Relaxed point defects in Mn6AlSi (P4/mmm)

Each is one defect in a periodic cell, named by the atoms that it adds and removes. Nearby atoms may have rearranged, and its site needn't be the most stable one. Unless it was free, the lattice is the bulk crystal's, which may come from another functional.

One Mn vacancy (Al8Mn47Si8, net moment 30.1 μB), relaxed in r2SCAN:
63
Lattice="0 7.5314 -7.1479 7.5314 0 -7.1479 0 -7.5314 -7.1479" pbc="T T T"
Mn 5.646 -3.754 -16.035
Mn 3.777 -1.885 -16.035
Mn 1.866 0 -15.956
Mn 5.654 0 -16.039
Mn 3.777 1.885 -16.035
Mn 5.646 3.754 -16.035
Si 5.656 -1.875 -14.296
Mn 3.777 0 -14.296
Si 5.656 1.875 -14.296
Mn 5.646 -3.754 -12.557
Mn 3.777 -1.885 -12.557
Mn 1.866 0 -12.636
Mn 5.654 0 -12.553
Mn 3.777 1.885 -12.557
Mn 5.646 3.754 -12.557
Al 0 0 -10.754
Mn 1.875 -5.656 -10.704
Mn 5.656 -5.656 -10.74
Al 3.766 -3.766 -10.722
Mn 1.875 -1.875 -10.74
Mn 5.656 -1.875 -10.704
Al 3.766 0 -10.722
Mn 1.875 1.875 -10.74
Mn 5.656 1.875 -10.704
Al 3.766 3.766 -10.722
Mn 1.875 5.656 -10.704
Mn 5.656 5.656 -10.74
Mn 1.885 -3.754 -8.887
Mn 0 -1.877 -8.891
Mn 3.754 -1.885 -8.887
Mn 1.877 0 -8.891
Mn 0 1.877 -8.891
Mn 3.754 1.885 -8.887
Mn 1.885 3.754 -8.887
Mn 0 -5.665 -8.808
Mn 5.665 0 -8.808
Mn 0 5.665 -8.808
Si 1.902 -5.629 -7.148
Mn 0 -3.754 -7.148
Mn 3.766 -3.766 -7.148
Si 1.875 -1.875 -7.148
Si 5.629 -1.902 -7.148
Mn 0 0 -7.148
Mn 3.754 0 -7.148
Si 1.875 1.875 -7.148
Si 5.629 1.902 -7.148
Mn 0 3.754 -7.148
Mn 3.766 3.766 -7.148
Si 1.902 5.629 -7.148
Mn 0 -5.665 -5.488
Mn 5.665 0 -5.488
Mn 0 5.665 -5.488
Mn 1.885 -3.754 -5.409
Mn 0 -1.877 -5.405
Mn 3.754 -1.885 -5.409
Mn 1.877 0 -5.405
Mn 0 1.877 -5.405
Mn 3.754 1.885 -5.409
Mn 1.885 3.754 -5.409
Al 0 -3.766 -3.574
Al 3.766 0 -3.574
Al 0 3.766 -3.574
Al 0 0 -3.542

One Al vacancy (Al7Mn48Si8, net moment 26.8 μB), relaxed in r2SCAN:
63
Lattice="0 7.5314 -7.1479 7.5314 0 -7.1479 0 -7.5314 -7.1479" pbc="T T T"
Mn 5.702 -1.829 -17.87
Mn 5.702 1.829 -17.87
Mn 5.644 -3.766 -16.034
Mn 3.765 -1.887 -16.034
Mn 1.871 0 -16.017
Mn 5.644 0 -16.041
Mn 3.765 1.887 -16.034
Mn 5.644 3.766 -16.034
Si 5.644 -1.887 -14.29
Mn 0 0 -14.253
Mn 3.766 0 -14.296
Si 5.644 1.887 -14.29
Mn 5.644 -3.765 -12.557
Mn 3.766 -1.887 -12.557
Mn 1.888 0 -12.55
Mn 5.661 0 -12.575
Mn 3.766 1.887 -12.557
Mn 5.644 3.765 -12.557
Al 3.766 -3.766 -10.722
Mn 5.653 -1.878 -10.722
Mn 1.829 -1.829 -10.722
Al 3.782 0 -10.722
Mn 1.829 1.829 -10.722
Mn 5.653 1.878 -10.722
Al 3.766 3.766 -10.722
Mn 0 -5.661 -8.869
Mn 1.887 -3.766 -8.886
Mn 0 -1.888 -8.893
Mn 3.766 -1.887 -8.886
Mn 1.888 0 -8.893
Mn 5.661 0 -8.869
Mn 0 1.888 -8.893
Mn 3.766 1.887 -8.886
Mn 1.887 3.766 -8.886
Mn 0 5.661 -8.869
Si 1.887 -5.644 -7.154
Si 5.644 -1.887 -7.154
Mn 0 0 -7.19
Si 5.644 1.887 -7.154
Si 1.887 5.644 -7.154
Mn 0 -3.766 -7.148
Mn 3.766 -3.766 -7.148
Si 1.887 -1.887 -7.142
Mn 3.766 0 -7.148
Si 1.887 1.887 -7.142
Mn 0 3.766 -7.148
Mn 3.766 3.766 -7.148
Mn 0 -5.644 -5.402
Mn 1.887 -3.765 -5.409
Mn 0 -1.871 -5.427
Mn 3.765 -1.887 -5.409
Mn 1.871 0 -5.427
Mn 5.644 0 -5.402
Mn 0 1.871 -5.427
Mn 3.765 1.887 -5.409
Mn 1.887 3.765 -5.409
Mn 0 5.644 -5.402
Al 0 -3.749 -3.574
Mn 1.878 -1.878 -3.574
Al 0 0 -3.574
Al 3.749 0 -3.574
Mn 1.878 1.878 -3.574
Al 0 3.749 -3.574

One Si vacancy (Al8Mn48Si7, net moment 28.1 μB), relaxed in r2SCAN:
63
Lattice="0 7.5314 -7.1479 7.5314 0 -7.1479 0 -7.5314 -7.1479" pbc="T T T"
Al 7.525 -0.007 -17.858
Mn 7.514 -5.649 -16.038
Mn 5.647 -3.759 -16.021
Mn 3.772 -1.884 -16.021
Mn 7.525 -1.881 -16.021
Mn 1.883 -0.017 -16.038
Mn 5.65 -0.007 -16.021
Mn 3.783 1.883 -16.038
Mn 5.65 3.772 -16.021
Mn 7.525 5.647 -16.021
Si 5.649 -1.883 -14.296
Mn 3.725 0.041 -14.296
Si 5.66 1.883 -14.296
Mn 7.514 -5.649 -12.553
Mn 5.647 -3.759 -12.57
Mn 3.772 -1.884 -12.57
Mn 7.525 -1.881 -12.57
Mn 1.883 -0.017 -12.553
Mn 5.65 -0.007 -12.57
Mn 3.783 1.883 -12.553
Mn 5.65 3.772 -12.57
Mn 7.525 5.647 -12.57
Mn 1.883 1.883 -10.765
Mn 1.883 -5.649 -10.678
Mn 5.649 -5.649 -10.722
Al 3.773 -3.759 -10.733
Al 7.525 -3.759 -10.711
Mn 1.883 -1.883 -10.722
Mn 5.649 -1.883 -10.722
Al 3.773 -0.007 -10.711
Al 7.525 -0.007 -10.733
Mn 5.649 1.883 -10.722
Al 3.773 3.773 -10.711
Al 7.525 3.773 -10.733
Mn 5.649 5.649 -10.722
Al 3.773 7.525 -10.733
Mn 1.883 -3.749 -8.89
Mn 3.772 -1.881 -8.873
Mn 1.883 0.008 -8.891
Mn 5.647 -0.007 -8.873
Mn 0.008 1.883 -8.891
Mn 3.758 1.883 -8.891
Mn 1.883 3.758 -8.891
Mn 0.041 -7.49 -7.148
Mn 0.041 -3.807 -7.148
Mn 3.725 -3.807 -7.148
Si 1.883 -1.871 -7.148
Si 5.649 -1.883 -7.148
Mn 0.006 0.006 -7.148
Mn 3.76 0.006 -7.148
Si 1.883 1.883 -7.148
Si 5.637 1.883 -7.148
Mn 0.006 3.76 -7.148
Mn 3.76 3.76 -7.148
Si 1.883 5.637 -7.148
Mn 1.883 -3.749 -5.405
Mn 3.772 -1.881 -5.423
Mn 1.883 0.008 -5.405
Mn 5.647 -0.007 -5.423
Mn 0.008 1.883 -5.405
Mn 3.758 1.883 -5.405
Mn 1.883 3.758 -5.405
Mn 1.883 -1.883 -3.574
